Relaxed structures: amorphous In81Si19 oxide

A learned potential made each cell by melting and quenching, and DFT then relaxed it at 0 K.

A cell of the glass, with its volume free (In32O64Si8), relaxed in r2SCAN+rVV10:
104
Lattice="11.0133 0 0 0 11.0133 0 0 0 11.0133" pbc="T T T"
O 3.211 0.851 0.105
O 7.996 5.852 0.054
O 10.629 7.557 0.387
O 1.048 10.095 0.627
O 3.223 7.737 0.764
Si 4.772 8.308 0.778
O 7.832 9.212 0.799
O 0.274 1.82 0.958
In 4.21 2.509 1.029
In 10.121 10.978 1.044
O 5.102 4.485 1.231
In 3.057 5.575 1.189
O 5.878 1.32 1.414
O 4.756 9.805 1.399
O 2.293 3.47 1.611
In 8.973 3.02 1.743
In 2.827 10.439 1.744
O 8.539 1.021 1.837
O 10.211 4.628 1.762
O 5.698 7.466 1.849
Si 1.285 2.3 2.184
Si 8.327 8.842 2.29
In 0.122 7.951 2.4
O 9.815 9.551 2.498
O 1.518 6.368 2.553
O 8.777 7.318 2.652
O 1.99 0.983 2.834
In 5.981 0.093 2.992
O 1.885 9.124 3.105
O 7.516 3.514 3.209
O 4.01 5.945 3.166
O 4.307 2.593 3.332
In 5.464 4.25 3.332
Si 5.239 7.029 3.339
O 7.347 9.537 3.4
O 0.413 2.892 3.452
In 0.496 4.938 3.575
O 6.391 6.106 4.002
O 4.324 10.905 4.201
O 10.337 0.274 4.335
O 4.613 8.147 4.287
In 8.375 6.352 4.431
In 2.546 7.441 4.389
O 7.162 1.127 4.541
O 0.354 7.779 4.603
In 1.241 10.436 4.622
Si 7.463 2.73 4.666
O 10.04 5.337 4.872
In 8.568 10.456 5.014
In 3.78 1.724 5.137
In 10.612 2.052 5.292
O 2.189 5.542 5.265
O 6.142 3.457 5.358
O 8.788 2.989 5.494
O 8.985 8.286 5.53
O 1.725 1.131 5.708
O 2.676 9.174 5.83
In 4.785 9.664 5.873
Si 10.578 8.094 5.996
O 6.88 9.919 6.177
O 3.172 3.289 6.463
Si 2.973 4.909 6.55
O 7.896 5.974 6.526
O 0.047 9.591 6.487
O 0.232 3.458 6.615
O 4.445 5.538 6.845
O 4.796 0.799 6.874
O 8.924 0.473 6.973
In 10.077 5.141 7.002
In 7.318 7.999 7.079
In 6.409 4.572 7.152
O 10.786 7.068 7.196
In 6.871 0.834 7.296
O 5.278 8.196 7.319
In 1.62 2.262 7.579
In 1.913 9.542 7.7
O 2.078 5.225 7.907
O 7.357 2.822 7.989
O 2.548 0.448 8.45
In 9.71 10.274 8.458
O 10.972 1.447 8.702
In 4.455 6.893 8.71
O 8.425 8.572 8.715
O 6.272 5.74 8.901
O 2.732 8.084 8.923
In 9.218 2.567 9.005
O 9.846 4.562 9.001
In 4.417 1.066 9.147
O 0.5 9.687 9.21
O 6.296 0.172 9.253
O 2.106 3.127 9.478
Si 2.219 4.745 9.475
O 5.125 2.756 10.101
O 3.641 5.341 10.063
O 9.139 0.356 10.188
In 1.299 0.793 10.201
In 7.559 7.716 10.384
In 1.337 8.123 10.433
O 5.465 8.05 10.353
In 6.435 4.407 10.519
O 1.221 5.572 10.491
O 8.051 2.962 10.823
In 10.093 5.544 10.89
In 7.242 0.871 10.98

A cell of the glass, with its volume free (In32O64Si8), relaxed in r2SCAN+rVV10:
104
Lattice="10.9859 0 0 0 10.9859 0 0 0 10.9859" pbc="T T T"
O 1.7 2.453 0.091
O 2.32 7.285 0.19
O 8.535 2.638 0.383
In 1.724 9.432 0.521
In 7.374 9.931 0.558
In 10.012 1.111 0.674
O 5.885 0.305 0.814
In 3.522 1.725 0.771
O 5.217 5.996 0.789
O 8.879 5.446 0.968
O 5.139 3.081 1.101
O 1.099 4.967 1.129
Si 1.214 3.342 1.343
In 7.128 6.597 1.292
O 0.622 0.008 1.423
O 0.129 8.24 1.41
O 8.313 8.315 1.57
O 5.535 8.38 1.746
O 10.761 2.774 1.903
O 3.205 0.128 2.097
O 8.496 0.212 2.099
In 9.003 3.87 2.302
O 2.398 2.973 2.42
In 1.307 6.651 2.374
In 4.999 10.246 2.537
O 2.721 8.052 2.857
In 5.572 3.657 3.014
O 7.509 2.612 3.063
O 7.185 5.348 3.11
In 9.727 8.688 3.063
In 1.469 0.243 3.368
Si 7.807 1.015 3.364
O 10.358 6.679 3.402
In 4.501 7.244 3.493
O 6.3 0.461 3.674
O 4.278 5.174 3.762
O 0.14 9.785 4.157
O 9.817 4.089 4.317
O 1.169 5.292 4.301
In 2.392 3.519 4.383
O 5.002 9.16 4.429
O 4.423 2.708 4.512
O 8.927 0.943 4.565
Si 10.367 5.629 4.674
Si 7.294 5.726 4.719
O 8.36 8.983 4.736
O 1.083 1.858 4.824
O 2.945 10.843 4.976
O 6.168 6.867 5.05
O 8.732 6.179 5.239
In 4.836 0.895 5.314
O 6.722 4.399 5.5
In 10.031 2.37 5.634
O 3.468 6.932 5.718
In 9.756 10.113 5.707
In 4.694 5.119 5.89
In 6.615 8.907 5.922
In 3.473 8.993 5.958
O 10.821 6.09 6.211
O 6.488 0.15 6.257
O 2.809 4.119 6.41
In 1.812 5.925 6.437
In 1.85 0.75 6.627
O 10.792 0.49 6.852
O 8.145 2.101 6.992
O 3.893 1.116 7.226
O 10.679 3.324 7.285
O 4.978 9.263 7.346
O 1.978 9.601 7.293
Si 7.441 0.699 7.439
O 10.523 8.627 7.389
In 9.37 6.812 7.544
O 8.472 10.432 7.511
In 7.14 3.788 7.565
O 7.441 7.806 7.641
O 5.135 4.225 7.741
O 8.573 5.062 8.134
Si 1.031 8.582 8.135
O 1.707 7.107 8.203
In 3.477 2.939 8.32
O 1.623 2.005 8.37
Si 0.189 2.727 8.701
In 10.117 10.648 8.748
O 6.689 0.926 8.855
In 4.76 10.723 8.927
Si 6.671 7.83 9.09
O 5.278 6.968 9.177
O 10.283 1.572 9.498
O 3.084 4.65 9.52
O 10.379 6.572 9.571
O 0.659 9.314 9.563
O 0.081 4.012 9.71
O 6.849 3.909 9.765
O 6.289 9.272 9.789
O 4.394 1.699 9.853
In 5.07 4.975 9.963
In 1.377 5.751 10.038
In 9.014 4.562 10.091
O 7.73 7.194 10.183
O 3.542 9.741 10.445
O 9.233 10.115 10.582
In 6.529 2.081 10.778
In 9.719 7.979 10.877
In 4.328 7.851 10.974

A cell of the glass, with its volume free (In32O64Si8), relaxed in r2SCAN+rVV10:
104
Lattice="11.0332 0 0 0 11.0332 0 0 0 11.0332" pbc="T T T"
In 5.12 8.555 0.117
O 10.532 4.304 0.455
In 7.432 0.066 0.6
In 8.447 3.862 0.574
O 8.544 6.289 0.557
O 3.379 7.562 0.62
O 8.079 8.776 0.6
O 6.346 3.759 0.818
O 0.279 8.596 0.847
In 4.102 1.147 0.943
O 9.463 0.188 1.036
O 2.044 4.629 1.116
In 10.676 6.359 1.153
In 0.451 2.843 1.669
O 5.978 0.741 1.917
In 2.169 8.843 1.866
O 3.442 10.47 1.881
O 5.642 8.692 2.136
In 9.935 9.573 2.123
O 3.834 2.724 2.246
O 9.446 2.821 2.18
O 6.116 6.04 2.411
In 7.492 7.6 2.441
Si 2.037 5.218 2.618
O 1.248 6.654 2.584
In 5.478 4.004 2.753
O 9.63 7.18 2.878
O 1.234 1.37 3.055
O 8.189 9.501 3.148
In 4.612 7.163 3.238
O 3.524 5.347 3.262
In 5.052 10.466 3.32
O 1.199 4.057 3.438
O 0.722 9.758 3.359
O 7.348 3.913 3.703
O 3.11 8.455 3.741
Si 0.482 0.248 3.981
O 9.913 0.405 4.043
In 2.871 2.445 4.086
In 8.772 2.388 4.067
Si 9.443 7.05 4.524
O 4.014 0.745 4.731
O 7.221 1.109 4.68
O 7.823 7.31 4.716
O 4.727 3.503 4.774
In 1.417 8.038 4.906
O 5.95 9.6 4.945
In 8.099 10.303 5.026
O 9.54 5.523 5.072
O 5.319 6.409 5.151
In 7.21 5.168 5.315
O 10.403 8.078 5.312
O 1.123 0.33 5.501
O 10.274 2.815 5.481
O 1.811 6.099 5.451
In 0.367 4.565 5.586
In 3.648 5.18 5.601
In 5.839 2.054 5.857
O 2.156 3.307 5.962
In 6.172 8.043 6.238
In 3.032 0.062 6.428
O 7.311 3.428 6.539
O 2.422 8.964 6.515
O 9.236 0.105 6.81
In 10.877 1.41 6.839
O 7.545 9.362 7.105
O 7.204 6.335 7.204
O 4.338 1.645 7.327
O 4.226 4.79 7.52
O 10.913 5.317 7.528
O 4.617 7.596 7.679
Si 3.315 8.571 7.847
O 6.929 0.871 7.92
In 3.009 3.164 7.927
In 9.129 6.176 7.907
Si 8.077 10.677 7.894
O 4.015 10.053 8.001
O 1.728 1.274 8.133
In 7.986 2.88 8.441
O 10.118 2.308 8.567
In 5.622 5.893 8.587
In 5.044 0.571 9.004
O 2.379 8.001 9.031
O 6.355 3.983 9.183
O 8.876 4.632 9.342
O 1.997 4.132 9.374
In 10.992 4.268 9.382
O 9.269 7.71 9.385
O 8.604 10.492 9.393
O 0.534 10.491 9.51
Si 1.63 0.684 9.704
In 0.397 8.426 9.749
O 6.572 7.342 10.013
O 3.1 0.327 10.22
In 9.913 0.895 10.193
O 4.671 2.366 10.29
O 0.558 6.413 10.268
O 4.567 5.177 10.42
O 8.089 2.02 10.503
Si 5.444 3.788 10.498
In 2.595 5.856 10.494
O 5.769 10.394 10.502
Si 8.122 7.535 10.57
O 0.846 1.677 10.786
